Relaxed structures: amorphous SiO2/HfO2 with an oxide layer of 75% Ho and 25% Sc

Each slab has the added oxide between SiO2 below and HfO2 above. Learned potentials melted, quenched and relaxed it. DFT then relaxed only its middle, for up to 12 steps.

A slab (Hf24Ho6O108Sc2Si24), relaxed in r2SCAN:
164
Lattice="10.5 0 0 0 10.5 0 0 0 29" pbc="T T F"
O 7.79 6.24 5.275
O 4.939 6.402 5.327
O 10.41 6.859 5.265
O 6.233 4.165 5.5
O 9.533 4.225 5.606
O 0.733 9.463 5.637
O 2.525 7.428 5.65
O 2.498 0.951 5.815
Si 6.339 5.727 5.83
O 10.414 1.648 5.922
O 7.831 2.153 5.897
Si 9.263 5.832 5.858
Si 0.988 7.881 5.986
O 5.089 1.95 6.059
Si 1.001 0.464 6.263
Si 9.294 2.764 6.331
Si 6.422 2.822 6.368
Si 3.802 6.824 6.442
Si 3.625 1.691 6.727
O 2.949 3.075 7.214
O 6.349 5.993 7.437
O 4.55 7.909 7.407
O 3.467 5.588 7.476
O 9.305 6.053 7.482
O 0.857 7.606 7.588
O 1.061 4.887 7.825
O 0.977 0.293 7.869
O 7.126 8.416 7.912
O 3.947 0.714 7.96
O 9.174 3.035 7.955
O 6.599 3.22 7.955
Si 2.572 4.368 8.088
Si 5.906 7.375 8.142
Si 0.24 6.236 8.218
O 9.079 9.995 8.601
O 6.504 0.295 8.705
Si 7.905 3.385 8.932
Si 7.565 9.588 8.931
Si 10.498 0.052 9.13
Si 4.884 0.378 9.273
O 2.855 3.921 9.595
O 5.484 7.017 9.627
O 8.323 4.797 9.688
O 10.385 6.743 9.759
O 10.446 1.431 9.995
O 0.403 9.322 10.09
O 4.282 1.574 10.247
O 4.878 9.49 10.168
O 8.214 8.651 10.295
O 7.658 2.676 10.416
Si 9.822 8.135 10.522
Si 3.332 2.827 10.696
Si 4.814 7.914 10.794
Si 8.324 4.037 11.151
O 3.321 7.624 11.216
Si 0.262 2.121 11.433
O 1.93 2.401 11.477
O 9.818 3.496 11.633
O 4.253 3.684 11.697
O 5.8 7.357 11.996
O 10.17 7.983 12.102
O 7.47 4.98 12.181
O 0.094 1.122 12.662
Ho 1.893 7.146 12.698
Si 6.46 6.135 12.842
Si 3.879 4.215 13.175
O 2.485 5.044 13.222
O 7.607 0.044 13.506
O 5.131 5.281 13.519
Ho 9.62 9.757 13.527
O 3.771 2.896 14.133
O 7.126 6.897 14.072
Ho 1.838 1.445 14.222
O 1.278 9.8 14.217
O 0.713 6.645 14.485
O 3.06 7.729 14.579
Si 7.615 0.932 14.823
O 7.164 2.533 14.882
O 0.597 3.041 14.853
Sc 1.318 4.889 15.139
O 9.187 1.035 15.278
Ho 4.704 6.576 15.442
O 9.746 8.546 15.4
Hf 1.267 8.318 15.505
Sc 9.16 3.05 15.616
Ho 8.409 6.856 15.792
Ho 5.023 2.18 15.853
O 6.554 0.366 15.953
O 3.095 0.902 15.99
O 9.807 5.048 16.019
O 3.194 5.091 15.963
O 6.56 5.453 16.118
O 1.86 8.804 17.406
O 7.704 8.441 17.485
O 8.666 3.31 17.613
O 1.301 6.267 17.594
O 4.861 3.651 17.66
O 4.703 6.347 17.713
O 4.795 9.069 17.686
O 4.941 1.048 17.76
O 1.347 3.728 17.754
Hf 3.125 10.461 17.79
Hf 6.625 10.209 17.917
O 0.984 0.716 18.017
Hf 3 5.094 18.005
Hf 6.393 5.15 18.029
O 8.296 5.97 17.983
O 8.654 0.495 18.129
Hf 10.13 5.067 18.092
Si 10.12 0.204 18.747
Hf 1.397 7.763 19.165
O 3.076 1.368 19.326
Hf 4.889 2.408 19.298
Hf 8.317 2.37 19.334
Hf 1.37 2.466 19.317
Hf 8.174 7.609 19.256
Hf 4.737 7.803 19.27
O 6.635 1.276 19.423
O 10.119 6.736 19.414
O 3.014 6.593 19.485
O 6.431 6.582 19.534
O 10.184 9.264 19.506
O 6.651 3.801 19.66
O 3.119 3.858 19.705
O 6.583 9.111 19.734
O 3.057 9.163 19.703
O 10.102 3.888 19.755
O 10.106 1.381 19.897
O 1.345 2.765 21.382
O 4.843 2.764 21.382
O 8.344 2.764 21.384
O 1.342 8.014 21.384
O 4.845 8.014 21.386
O 8.344 8.014 21.386
O 1.345 0.039 21.578
O 4.847 0.039 21.578
O 8.344 0.038 21.583
O 1.348 5.29 21.576
O 4.844 5.289 21.579
O 8.345 5.287 21.582
Hf 3.095 4.175 21.867
Hf 6.594 4.176 21.867
Hf 10.096 4.176 21.867
Hf 3.095 9.426 21.867
Hf 6.595 9.425 21.872
Hf 10.095 9.425 21.87
Hf 1.346 1.512 22.965
Hf 4.846 1.51 22.966
Hf 8.345 1.51 22.967
Hf 1.347 6.759 22.966
Hf 4.844 6.76 22.968
Hf 8.346 6.76 22.968
O 3.095 2.803 23.339
O 6.591 2.802 23.338
O 10.096 2.802 23.337
O 10.095 8.05 23.34
O 3.091 8.053 23.337
O 6.594 8.052 23.343
O 3.096 0.363 23.392
O 6.594 0.363 23.397
O 10.096 0.362 23.393
O 3.096 5.612 23.395
O 6.593 5.613 23.392
O 10.098 5.61 23.392

A slab (Hf24Ho6O108Sc2Si24), relaxed in r2SCAN:
164
Lattice="10.5 0 0 0 10.5 0 0 0 29" pbc="T T F"
O 7.074 5.351 5.297
O 8.519 3.264 5.368
O 4.987 6.878 5.457
O 9.658 9.838 5.489
O 0.181 1.954 5.637
O 0.359 4.674 5.649
O 5.812 2.971 5.736
O 2.232 6.563 5.727
O 10.15 7.222 5.66
O 7.643 7.976 5.738
O 3.707 4.437 5.772
Si 6.57 6.749 5.948
Si 7.146 3.866 5.966
Si 9.993 3.36 6.06
Si 3.713 6.039 6.12
Si 0.732 6.16 6.229
Si 9.18 8.419 6.165
Si 0.029 0.477 6.288
O 3.584 1.677 6.38
Si 4.358 3.107 6.469
O 1.559 10.446 6.497
Si 2.772 0.63 7.339
O 6.54 6.491 7.536
O 7.267 3.893 7.59
O 9.779 0.637 7.733
O 9.819 3.483 7.671
O 3.912 6.239 7.724
O 9.44 8.628 7.784
O 0.684 6.24 7.859
O 3.672 9.899 7.941
O 4.418 3.445 8.04
Si 8.556 4.02 8.545
Si 5.299 6.483 8.548
O 2.139 1.494 8.567
Si 9.726 9.904 8.809
O 8.817 5.601 8.868
O 5.141 7.956 9.1
Si 10.376 6.096 9.233
Si 4.12 9.17 9.322
Si 4.815 3.724 9.574
O 0.601 9.856 9.615
O 5.224 5.313 9.69
O 8.43 9.995 9.764
O 8.758 3.266 9.998
O 2.784 8.484 10.011
O 0.469 4.832 10.073
O 4.931 10.246 10.142
Si 2.315 1.882 10.18
O 0.218 7.389 10.185
O 6.027 2.923 10.274
O 3.444 3.12 10.322
Si 1.262 8.661 10.494
O 0.825 2.368 10.649
Si 10.236 3.542 10.718
O 6.683 8.299 11.141
Si 7.706 9.486 11.122
O 2.833 0.882 11.352
Ho 5.131 1.286 11.454
O 7.186 0.352 11.952
O 7.041 5.741 12.108
O 1.194 9.045 12.066
Ho 7.394 3.818 12.218
O 9.822 3.859 12.232
O 8.945 9.096 12.18
Sc 5.89 7.186 12.597
O 5.279 3.236 12.807
O 1.229 6.478 12.802
O 3.725 7.85 13.083
Hf 10.261 7.96 13.284
Ho 1.153 4.362 13.407
Ho 2.734 10.034 13.522
Si 2.519 7.002 13.74
Hf 8.238 10.43 13.733
O 4.45 1.011 13.763
O 6.707 8.675 13.783
O 8.827 1.795 13.931
Si 4.27 2.652 13.897
O 2.672 2.921 13.881
O 9.169 6.666 14.274
O 2.916 5.566 14.363
O 7.992 4.136 14.556
O 5.889 6.064 14.601
O 1.6 8.114 14.599
O 9.729 9.386 14.617
Si 9.056 2.979 15.028
O 0.128 3.442 15.059
O 6.939 0.124 15.245
O 1.662 0.371 15.209
Si 6.2 9.08 15.26
O 4.773 2.959 15.411
Hf 7.692 6.015 15.396
O 4.682 9.552 15.501
Sc 4.412 5.293 15.827
Hf 5.148 1.017 16.195
Ho 1.862 2.386 16.165
O 7.089 8.047 16.22
Ho 0.673 9.26 16.343
O 3.879 7.078 16.418
O 8.666 2.543 16.532
O 2.775 4.272 17.043
O 8.75 5.254 17.107
O 3.465 1.229 17.215
O 6.129 5.192 17.242
O 9.482 10.362 17.368
O 6.281 10.193 17.561
O 5.929 2.301 17.695
O 9.798 7.764 17.676
O 2.616 9.229 17.664
Hf 7.522 3.605 17.788
Si 3.414 7.79 17.769
Hf 8.058 8.944 17.833
O 1.031 1.808 18.195
O 2.204 6.862 18.358
Hf 2.462 5.028 18.808
Hf 9.406 6.143 18.822
O 4.696 7.734 18.776
Hf 2.574 0.392 18.862
Hf 9.808 1.007 18.959
Hf 5.934 6.22 19.041
O 7.66 7.364 19.023
Hf 6.314 0.898 19.103
O 8.083 2.167 19.123
O 0.537 4.888 19.389
O 4.412 0.073 19.545
O 4.377 4.897 19.506
O 7.756 4.851 19.458
O 7.944 10.13 19.517
O 0.765 10.15 19.539
O 2.569 0.862 21.143
O 6.074 0.858 21.143
O 9.571 0.861 21.146
O 2.568 6.112 21.145
O 6.073 6.109 21.14
O 9.574 6.11 21.14
O 2.572 3.583 21.34
O 6.072 3.581 21.333
O 9.573 3.581 21.342
O 2.571 8.834 21.342
O 6.073 8.83 21.336
O 9.571 8.833 21.337
Hf 0.822 4.698 21.629
Hf 4.322 4.697 21.625
Hf 7.823 4.696 21.623
Hf 0.82 9.948 21.629
Hf 4.322 9.946 21.626
Hf 7.822 9.948 21.627
Hf 2.572 2.11 22.729
Hf 6.072 2.111 22.726
Hf 9.571 2.11 22.733
Hf 2.571 7.36 22.73
Hf 6.072 7.359 22.726
Hf 9.571 7.359 22.727
O 0.821 0.816 23.104
O 4.321 0.814 23.098
O 7.822 0.815 23.103
O 0.82 6.065 23.103
O 4.324 6.063 23.099
O 7.823 6.065 23.096
O 0.822 3.258 23.156
O 4.323 3.256 23.151
O 7.818 3.258 23.153
O 0.819 8.508 23.154
O 4.323 8.505 23.153
O 7.821 8.507 23.154

A slab (Hf24Ho6O108Sc2Si24), relaxed in r2SCAN:
164
Lattice="10.5 0 0 0 10.5 0 0 0 29" pbc="T T F"
O 1.726 0.815 5.264
O 8.563 4.352 5.318
O 8.873 7.211 5.397
O 9.904 9.843 5.385
O 4.494 1.259 5.463
O 7.326 1.817 5.588
O 9.898 2.016 5.622
O 2.766 3.223 5.645
Si 0.227 0.651 5.926
O 5.592 3.574 5.869
O 6.58 5.995 5.926
Si 2.967 1.622 5.956
Si 8.563 2.838 6.003
Si 8.208 5.837 5.974
Si 5.797 2.002 6.131
O 1.761 5.754 6.15
Si 9.53 8.482 6.213
Si 2.728 4.519 6.599
Si 5.654 4.928 6.735
O 0.451 7.987 6.767
O 4.114 5.325 6.86
Si 1.43 6.865 7.301
O 8.553 8.902 7.426
O 0.432 0.506 7.542
O 8.64 5.703 7.545
O 2.876 1.287 7.551
O 8.455 3.114 7.617
O 5.712 1.647 7.702
O 2.737 7.598 7.931
O 2.188 3.916 8.014
O 6.353 4.644 8.181
Si 7.969 4.474 8.391
Si 1.719 0.686 8.525
O 4.298 9.703 8.477
O 0.811 6.047 8.553
Si 5.395 0.428 8.742
O 6.681 10.021 8.844
Si 8.082 9.222 8.924
Si 3.13 8.736 8.983
Si 1.72 4.891 9.243
O 1.853 9.723 9.239
O 7.78 7.796 9.69
O 9.126 10.128 9.748
O 1.653 1.696 9.77
O 8.373 4.543 9.911
O 3.038 5.442 10
O 5.031 1.215 10.078
O 0.822 4.125 10.335
O 5.349 6.689 10.31
O 3.157 8.029 10.487
O 9.786 2.037 10.656
Si 0.798 2.584 10.809
Si 3.847 6.53 10.885
Si 6.716 7.412 10.877
Si 9.382 0.525 11.051
O 6.275 8.909 11.357
Si 4.333 1.198 11.532
O 3.189 0.114 11.572
Hf 1.713 9.252 11.833
O 0.026 10.331 11.937
Ho 8.47 4.633 12.006
O 8.13 0.678 12.071
O 4.052 2.644 12.059
O 7.231 6.525 12.119
O 6.884 3.15 12.234
O 0.711 7.546 12.209
O 1.353 2.58 12.331
O 3.63 6.215 12.443
O 5.668 0.624 12.54
Si 7.027 1.691 12.758
Si 5.985 9.415 12.857
Ho 3.196 4.117 13.249
O 9.537 3.248 13.29
O 4.631 8.812 13.347
O 9.422 6.188 13.615
Si 0.227 7.142 13.72
O 2.16 9.196 13.67
Si 0.447 2.724 13.78
O 7.244 9.117 13.815
O 7.269 1.495 14.337
Ho 9.02 10.465 14.321
O 0.369 1.243 14.444
Hf 3.467 7.614 14.432
O 1.554 6.523 14.507
Ho 7.423 6.838 14.501
O 1.442 3.731 14.588
O 4.617 4.022 14.747
O 10.222 8.472 14.668
O 5.233 6.785 15.029
Sc 6.246 2.905 15.478
O 7.043 4.758 15.527
Ho 1.955 10.453 15.463
O 3.302 1.433 15.955
O 3.258 8.745 15.966
Sc 1.221 5.023 16.308
O 9.814 4.889 16.417
Hf 4.949 5.276 16.394
O 8.12 7.618 16.424
O 9.168 10.369 16.418
O 3.139 5.973 16.762
Hf 9.903 8.5 16.82
O 7.543 2.577 16.956
O 4.917 3.357 17.223
Hf 8.2 4.641 17.434
O 1.232 9.705 17.404
O 0.723 6.949 17.473
O 1.647 3.293 17.646
Hf 3.407 2.186 17.694
O 6.873 9.875 17.736
O 6.315 5.783 17.793
Ho 2.869 7.92 17.884
Hf 8.067 0.991 18.018
Hf 6.955 7.679 18.195
O 4.937 8.229 18.427
O 4.06 0.579 18.64
O 8.642 6.279 18.752
O 9.647 8.737 18.809
O 9.84 1.109 18.902
O 9.068 3.564 18.852
Hf 0.394 3.067 19.29
Hf 5.592 10.073 19.348
Hf 0.646 10.164 19.329
Hf 10.481 6.723 19.394
O 6.929 1.123 19.679
O 1.044 4.993 19.699
O 1.68 1.419 19.76
O 1.578 8.293 19.777
O 7.003 8.509 19.937
O 0.354 3.132 21.456
O 5.604 3.132 21.463
O 0.352 6.633 21.458
O 5.601 6.634 21.463
O 0.351 10.131 21.458
O 5.6 10.133 21.463
O 2.883 3.133 21.656
O 8.131 3.133 21.66
O 2.88 6.632 21.657
O 8.129 6.636 21.661
O 2.879 10.133 21.657
O 8.129 10.134 21.66
Hf 1.768 1.383 21.941
Hf 7.018 1.384 21.948
Hf 1.77 4.881 21.941
Hf 7.019 4.883 21.947
Hf 1.767 8.382 21.941
Hf 7.016 8.384 21.95
Hf 4.354 3.131 23.047
Hf 9.607 3.132 23.044
Hf 4.352 6.631 23.047
Hf 9.605 6.633 23.044
Hf 4.351 10.132 23.048
Hf 9.605 10.132 23.044
O 0.4 1.383 23.412
O 5.649 1.382 23.42
O 0.401 4.88 23.412
O 5.649 4.882 23.417
O 0.4 8.383 23.415
O 5.648 8.383 23.422
O 3.207 1.383 23.47
O 8.46 1.384 23.473
O 3.208 4.883 23.471
O 8.461 4.885 23.472
O 3.207 8.383 23.469
O 8.46 8.385 23.473

A slab (Hf24Ho6O108Sc2Si24), relaxed in r2SCAN:
164
Lattice="10.5 0 0 0 10.5 0 0 0 29" pbc="T T F"
O 9.453 1.031 5.313
O 2.692 1.472 5.325
O 0.976 9.902 5.305
O 3.265 4.152 5.548
O 9.105 8.671 5.511
O 3.424 9.337 5.498
O 4.354 6.725 5.571
O 8.498 3.562 5.694
Si 9.963 10.041 5.824
O 0.69 3.065 5.943
Si 2.359 10.477 5.92
O 5.934 4.643 5.983
O 8.193 6.123 6.038
Si 9.647 2.476 6.108
Si 2.338 2.895 6.075
Si 4.397 5.188 6.186
Si 4.208 8.184 6.318
Si 7.524 4.675 6.423
Si 8.807 7.499 6.645
O 5.645 8.907 6.596
O 9.979 10.101 7.446
O 10.143 7.243 7.508
O 2.252 0.192 7.552
O 2.799 2.696 7.632
O 9.347 2.107 7.671
O 3.351 7.867 7.671
O 7.481 0.161 7.798
O 3.961 5.355 7.754
O 7.769 8.031 7.751
Si 6.704 9.219 7.781
O 7.533 4.379 8.009
Si 9.003 0.622 8.228
Si 2.952 1.328 8.496
Si 3.072 6.487 8.506
O 1.5 6.109 8.64
O 4.458 0.77 8.76
Si 10.447 6.33 8.771
O 9.819 4.857 8.979
O 5.894 9.132 9.196
Si 8.276 4.432 9.425
O 9.375 0.407 9.812
O 2.267 1.696 9.909
Si 4.842 10.131 9.902
O 3.558 6.724 10.035
O 8.122 2.998 10.063
O 10.195 7.123 10.127
O 7.781 5.639 10.441
O 3.572 9.297 10.535
Ho 10.218 9.094 11.045
O 5.554 0.472 11.084
O 1.828 4.105 11.232
Si 3.241 7.811 11.225
Si 2.325 2.562 11.294
Ho 8.68 1.845 11.65
O 1.635 7.638 11.632
Hf 0.629 5.673 11.695
O 3.834 2.391 11.92
O 9.423 4.458 12.028
Si 8.323 5.721 11.997
O 1.181 1.769 12.149
O 8.692 10.151 12.146
Si 5.123 1.429 12.317
O 9.37 6.935 12.442
O 4.059 7.511 12.546
O 6.475 2.367 12.572
O 7.002 5.506 12.94
O 6.93 8.504 12.944
O 0.756 9.804 12.998
Si 0.761 0.877 13.444
Si 7.983 9.554 13.466
O 4.793 0.572 13.623
O 0.963 5.681 13.616
O 9.782 1.468 13.756
Sc 6.276 3.868 13.912
Ho 5.645 7.181 13.854
Ho 0.517 7.965 14.335
O 7.412 0.269 14.447
O 9.025 8.821 14.554
O 1.812 1.148 14.659
O 5.02 5.171 14.96
O 7.897 3.804 15.107
O 2.735 3.838 15.241
O 5.191 2.686 15.4
Hf 1.003 4.732 15.397
Hf 5.486 0.312 15.473
O 5.794 8.796 15.45
Ho 8.675 1.729 15.623
O 7.329 6.483 15.583
Si 4.235 3.965 15.796
O 0.002 3.001 15.944
Si 2.106 0.292 15.997
O 1.176 6.631 16.003
O 0.984 9.615 15.973
Si 8.04 5.111 16.092
Sc 7.688 8.399 16.12
O 3.653 10.49 16.19
O 9.58 5.388 16.43
O 6.934 0.739 17.058
O 4.158 4.481 17.34
O 7.155 4.729 17.419
O 1.743 1.006 17.503
O 9.415 8.165 17.457
O 9.559 1.014 17.581
O 1.379 4.53 17.666
Ho 5.56 6.249 17.678
O 6.753 8.026 17.814
Hf 0.366 2.674 17.896
Hf 0.284 6.428 17.946
O 1.425 8.107 18.061
Hf 0.149 9.748 18.056
O 9.345 3.367 18.813
Hf 7.641 0.827 19.023
O 3.869 6.422 19.008
Hf 2.898 4.486 19.129
O 3.887 9.781 19.11
O 9.131 6.229 19.17
Hf 2.959 1.03 19.347
O 3.907 2.735 19.281
Hf 7.854 4.481 19.332
Hf 8.02 8.017 19.288
Hf 2.876 8.128 19.371
O 9.106 9.784 19.368
O 1.433 2.687 19.658
O 6.874 2.674 19.677
O 1.408 6.146 19.713
O 6.591 6.186 19.697
O 1.35 9.955 19.733
O 6.653 9.807 19.754
O 2.576 1.006 21.366
O 7.827 1.005 21.368
O 2.576 4.5 21.364
O 7.825 4.502 21.369
O 2.574 8.005 21.362
O 7.824 8.003 21.367
O 0.048 1.008 21.562
O 5.298 1.001 21.556
O 0.046 4.504 21.56
O 5.297 4.498 21.561
O 0.046 8.005 21.562
O 5.296 7.999 21.558
Hf 6.416 2.75 21.849
Hf 6.412 6.25 21.85
Hf 1.161 6.254 21.846
Hf 1.162 9.756 21.848
Hf 6.413 9.751 21.849
Hf 1.166 2.756 21.85
Hf 3.83 0.999 22.95
Hf 3.827 4.497 22.95
Hf 3.825 7.999 22.947
Hf 9.079 1.005 22.953
Hf 9.078 4.502 22.953
Hf 9.075 8.003 22.952
O 2.535 2.754 23.326
O 7.784 2.753 23.326
O 2.531 6.255 23.317
O 7.78 6.256 23.324
O 2.532 9.751 23.321
O 7.782 9.754 23.324
O 4.977 2.746 23.375
O 10.227 2.756 23.379
O 4.972 6.248 23.373
O 10.223 6.252 23.375
O 4.974 9.75 23.371
O 10.223 9.755 23.374

A slab (Hf24Ho6O108Sc2Si24), relaxed in r2SCAN:
164
Lattice="10.5 0 0 0 10.5 0 0 0 29" pbc="T T F"
O 9.097 1.572 5.197
O 8.231 4.339 5.285
O 7.171 6.848 5.287
O 8.261 9.441 5.342
O 0.413 10.182 5.586
Si 9.341 0.075 5.848
O 3.192 10.084 5.938
Si 8.939 3.014 5.989
O 5.529 4.785 5.957
Si 7.1 5.345 5.967
Si 7.196 8.347 5.975
O 5.653 8.899 5.992
O 5.599 0.946 6.171
O 2.897 3.779 6.41
O 10.487 3.394 6.5
Si 4.717 10.113 6.558
Si 1.708 10.411 6.57
O 1.726 1.472 7.008
O 7.702 2.66 7.012
Si 4.393 4.19 7.016
Si 1.526 3.075 7.074
Si 6.295 1.896 7.309
O 9.164 0.213 7.465
O 7.541 5.536 7.527
O 7.702 8.119 7.504
O 5.116 2.912 7.711
O 1.435 9.415 7.826
O 4.138 5.215 8.248
O 4.487 10.1 8.167
O 6.744 0.899 8.501
Si 7.386 6.855 8.471
O 1.603 3.578 8.607
Si 8.28 0.438 8.786
O 5.848 6.997 8.97
O 3.226 7.246 9.328
Si 4.493 6.258 9.402
Si 1.374 9.525 9.458
O 8.717 1.75 9.685
Si 4.28 10.445 9.695
O 8.324 6.834 9.781
O 8.044 9.689 9.789
O 4.194 1.461 10.004
O 0.873 8.091 9.999
O 2.868 9.727 10.114
O 0.369 0.046 10.221
Si 1.441 3.977 10.169
O 1.317 5.584 10.191
O 6.374 3.217 10.278
Si 1.988 7.003 10.359
Si 7.559 2.3 10.691
O 0.011 3.451 10.711
O 5.381 9.636 10.661
O 4.523 5.69 10.953
Si 6.979 9.796 11.015
O 2.506 3.493 11.23
Si 8.112 6.965 11.382
O 7.075 0.904 11.511
Ho 4.498 2.888 11.474
O 2.663 7.287 11.827
O 7.318 8.386 11.807
Si 0.38 0.145 11.893
O 8.347 3.269 11.924
O 7.176 5.724 11.861
Si 10.014 2.994 12.154
O 9.49 6.966 12.197
O 9.944 1.397 12.346
O 1.849 0.362 12.384
Si 3.952 6.378 12.406
Ho 3.53 9.625 12.63
O 10.151 9.425 12.664
Si 7.337 4.422 12.828
O 4.538 1.029 13.034
O 6.11 3.389 13.007
O 4.876 7.537 13.054
O 3.51 5.181 13.368
Si 10.025 7.951 13.419
O 10.471 3.743 13.464
O 7.383 10.241 13.791
Hf 6.32 1.43 13.892
O 0.929 7.396 13.979
O 8.016 4.884 14.157
Ho 6.735 8.223 14.267
Ho 1.967 4.035 14.45
O 8.875 8.165 14.521
O 2.92 9.575 14.648
O 7.812 2.044 15.078
Ho 9.103 0.12 15.206
O 5.465 9.504 15.368
O 5.262 1.979 15.53
O 2.4 2.211 15.5
Sc 1.944 8.139 15.499
Sc 3.659 0.664 15.623
Ho 9.142 3.735 15.559
O 0.543 5.03 15.758
O 10.296 1.876 15.881
O 0.42 9.429 15.986
O 3.809 7.841 16.862
O 7.035 7.642 17.037
O 7.709 0.348 17.107
Hf 6.401 1.985 17.164
O 7.496 3.724 17.171
Hf 1.181 2.13 17.278
Hf 5.472 8.889 17.259
O 2.365 0.329 17.37
O 2.283 3.974 17.409
O 4.998 0.377 17.496
O 1.419 7.389 17.509
Hf 0.741 5.415 17.702
Hf 0.687 9.412 17.943
O 10.223 3.56 18.061
O 9.366 5.919 18.245
O 10.357 0.726 18.37
O 4.829 2.542 18.556
O 9.466 8.794 18.649
O 4.377 5.756 18.781
Hf 7.995 7.35 18.764
Hf 3.203 7.359 18.82
Hf 8.492 0.192 18.946
Hf 8.412 4.051 18.892
Hf 3.593 0.458 18.988
Hf 3.537 3.996 18.982
O 4.429 9.004 19.086
O 2.223 2.101 19.349
O 7.55 2.078 19.259
O 1.877 5.629 19.432
O 1.994 9.203 19.449
O 7.111 9.176 19.388
O 7.195 5.595 19.461
O 3.179 0.379 21.048
O 3.182 3.882 21.049
O 8.431 0.386 21.055
O 8.432 3.877 21.055
O 3.181 7.38 21.053
O 8.431 7.381 21.054
O 0.652 0.38 21.244
O 5.904 0.382 21.244
O 0.654 3.882 21.246
O 5.904 3.88 21.248
O 0.652 7.381 21.247
O 5.905 7.38 21.249
Hf 1.768 2.131 21.53
Hf 7.021 2.131 21.54
Hf 1.769 5.632 21.536
Hf 7.018 5.63 21.538
Hf 1.769 9.131 21.534
Hf 7.018 9.132 21.535
Hf 4.432 0.379 22.634
Hf 9.684 0.38 22.638
Hf 4.432 3.879 22.636
Hf 9.684 3.88 22.639
Hf 4.433 7.379 22.637
Hf 9.683 7.38 22.638
O 3.138 2.131 23.003
O 8.389 2.134 23.018
O 3.138 5.631 23.011
O 8.389 5.632 23.011
O 3.138 9.135 23.009
O 8.389 9.134 23.009
O 0.332 2.129 23.059
O 5.579 2.128 23.062
O 0.33 5.63 23.062
O 5.58 5.629 23.062
O 0.33 9.131 23.062
O 5.579 9.13 23.059

A slab (Hf24Ho6O108Sc2Si24), relaxed in r2SCAN:
164
Lattice="10.5 0 0 0 10.5 0 0 0 29" pbc="T T F"
O 8.393 4.509 5.286
O 8.244 7.063 5.276
O 7.973 9.884 5.361
O 0.347 5.81 5.497
O 7.394 2.097 5.628
O 5.726 4.216 5.761
O 3.001 4.612 5.79
Si 9.213 5.822 5.812
O 9.852 1.128 5.964
Si 8.248 0.815 6.137
Si 7.237 3.66 6.065
Si 8.273 8.459 6.117
O 0.649 3.451 6.208
Si 1.443 4.853 6.301
O 4.195 2.248 6.397
Si 4.308 3.884 6.484
O 9.821 8.393 6.554
Si 0.405 1.994 6.844
O 1.873 1.411 7.095
O 9.158 5.789 7.439
O 1.326 9.439 7.364
Si 3.43 1.327 7.485
O 7.431 8.527 7.533
O 3.8 10.243 7.589
O 7.784 0.582 7.69
O 7.485 3.846 7.677
O 1.698 5.361 7.831
Si 0.031 8.687 7.957
O 4.382 4.26 8.088
O 10.147 2.132 8.24
O 3.086 7.684 8.152
Si 2.68 9.255 8.212
Si 8.338 4.94 8.535
Si 7.905 9.722 8.571
Si 1.965 6.646 8.77
O 0.535 7.417 8.827
O 9.495 9.501 8.901
O 3.798 1.893 8.957
Si 4.774 3.145 9.256
O 6.189 2.389 9.352
O 9.446 4.175 9.457
Si 9.672 2.604 9.723
O 7.645 5.786 9.758
O 2.42 9.578 9.769
O 6.981 10.165 9.804
O 8.433 1.749 10.243
Si 6.876 1.248 10.329
O 1.979 6.157 10.338
O 4.465 3.936 10.603
O 9.8 6.79 10.966
O 0.142 2.521 11.076
Si 8.451 5.922 11.21
Si 2.086 9.674 11.344
Si 0.864 6.759 11.398
O 0.818 0.144 11.496
O 4.916 6.332 11.578
O 6.122 1.267 11.718
O 1.348 8.253 11.845
Si 4.775 4.762 11.941
O 5.782 8.857 11.903
Si 10.496 1.29 12.224
O 8.788 4.66 12.153
O 7.445 6.727 12.264
Si 5.914 7.38 12.34
O 3.251 10.002 12.318
O 9.07 0.678 12.668
O 0.929 5.991 12.805
Ho 1.484 3.904 12.911
O 6.04 4.314 12.868
Sc 5.16 10.487 12.912
O 3.597 4.305 12.956
O 0.67 1.934 13.535
Hf 7.839 4.907 13.948
O 4.12 1.566 13.958
O 5.606 7.208 13.96
Si 8.593 0.112 14.133
Ho 0.884 8.037 14.199
O 6.987 10.376 14.186
Hf 4.911 3.3 14.457
O 9.273 9.169 14.533
O 2.998 6.954 14.699
O 4.443 9.37 14.76
O 9.526 4.339 14.915
Si 4.371 7.75 14.938
O 6.923 3.447 15.012
O 1.962 3.704 14.956
O 8.912 1.253 15.28
O 7.835 6.362 15.417
O 0.672 6.552 15.697
Ho 7.059 8.692 15.743
Ho 3.368 0.503 15.76
Ho 0.171 2.496 15.805
O 4.474 4.808 15.754
O 1.658 9.188 15.815
Hf 2.504 5.263 16.094
O 5.024 2.115 16.219
O 5.081 7.548 16.375
Sc 7.353 1.988 16.482
Hf 9.653 5.528 16.59
O 1.363 1.073 16.909
Ho 6.088 5.694 17.049
O 6.918 0.103 17.054
O 0.777 4.393 17.156
Hf 1.236 8.164 17.448
O 9.022 2.954 17.519
O 2.565 6.657 17.578
O 9.931 7.289 17.724
O 7.129 8.111 17.811
O 6.508 3.535 17.885
O 3.122 3.897 17.916
O 3.689 0.864 17.976
O 8.098 5.512 17.955
Hf 4.688 2.619 18.113
O 2.756 8.983 18.538
Hf 1.876 0.449 18.702
O 5.174 5.925 18.997
Hf 6.657 10.036 19.013
Hf 8.276 3.836 19.099
Hf 1.51 4.082 19.113
Hf 8.423 7.299 19.072
O 0.434 9.474 19.083
Hf 3.796 7.293 19.173
O 5.83 1.588 19.411
O 10.111 4.88 19.479
O 1.154 2.071 19.625
O 5.272 8.834 19.695
O 8.19 9.115 19.912
O 2.122 5.832 19.958
O 7.455 6.138 20.512
O 9.723 7.262 20.745
O 8.986 3.043 20.85
O 3.976 3.679 21.035
O 6.607 0.298 21.143
Hf 10.401 9.209 21.109
O 3.993 0.3 21.194
O 9.314 0.402 21.172
O 6.504 3.745 21.153
O 4.043 7.149 21.159
O 1.222 3.772 21.377
Hf 0.552 5.768 21.36
Hf 5.484 2.026 21.53
Hf 0.151 1.97 21.637
Hf 5.59 5.559 21.56
O 1.294 0.113 21.702
O 1.315 7.717 21.907
Hf 5.39 9.239 21.873
Hf 8.165 6.981 22.232
O 6.189 7.507 22.362
Hf 8.076 3.673 22.555
O 9.468 5.405 22.568
Hf 7.944 0.359 22.708
Hf 2.77 3.775 22.68
O 8.904 8.88 22.671
Hf 2.869 0.495 22.841
Hf 3.01 7.122 22.817
O 6.837 2.111 23.038
O 4.117 2.096 23.07
O 7.038 5.347 23.058
O 4.195 5.387 23.079
O 1.74 5.53 23.121
O 9.312 2.029 23.19
O 1.639 2.105 23.242
O 3.571 9.076 23.265
O 6.327 9.916 23.448
